Relaxed crystal structures

KBa2CoO5 (I4/mcm), relaxed in r2SCAN+U:
{"group": "I4/mcm", "cell": {"a": 7.404, "c": 11.383}, "sites": [["K", "4a", 0, 0, 0.25], ["Ba", "8h", 0.1803, 0.6803, 0], ["Co", "4b", 0, 0.5, 0.25], ["O", "4c", 0, 0, 0], ["O", "16l", 0.1298, 0.6298, 0.3496]]}

Cs2CoO3 (C2/m), relaxed in r2SCAN+U:
{"group": "C2/m", "cell": {"a": 11.46, "b": 6.709, "c": 7.792, "beta": 104.49}, "sites": [["Cs", "2a", 0, 0, 0], ["Cs", "2c", 0, 0, 0.5], ["Cs", "4i", 0.162, 0.5, 0.7318], ["Co", "4i", 0.165, 0.5, 0.2448], ["O", "8j", 0.0953, 0.3003, 0.3007], ["O", "4i", 0.285, 0.5, 0.1557]]}

K2CoO3 (C2/m), relaxed in r2SCAN+U:
{"group": "C2/m", "cell": {"a": 11.193, "b": 5.78, "c": 9.084, "beta": 135.9}, "sites": [["K", "4i", 0.3889, 0, 0.1977], ["K", "4i", 0.2264, 0, 0.6588], ["Co", "4i", 0.0631, 0, 0.1848], ["O", "4i", 0.9347, 0, 0.2282], ["O", "4i", 0.2841, 0, 0.4071], ["O", "4g", 0, 0.2362, 0]]}
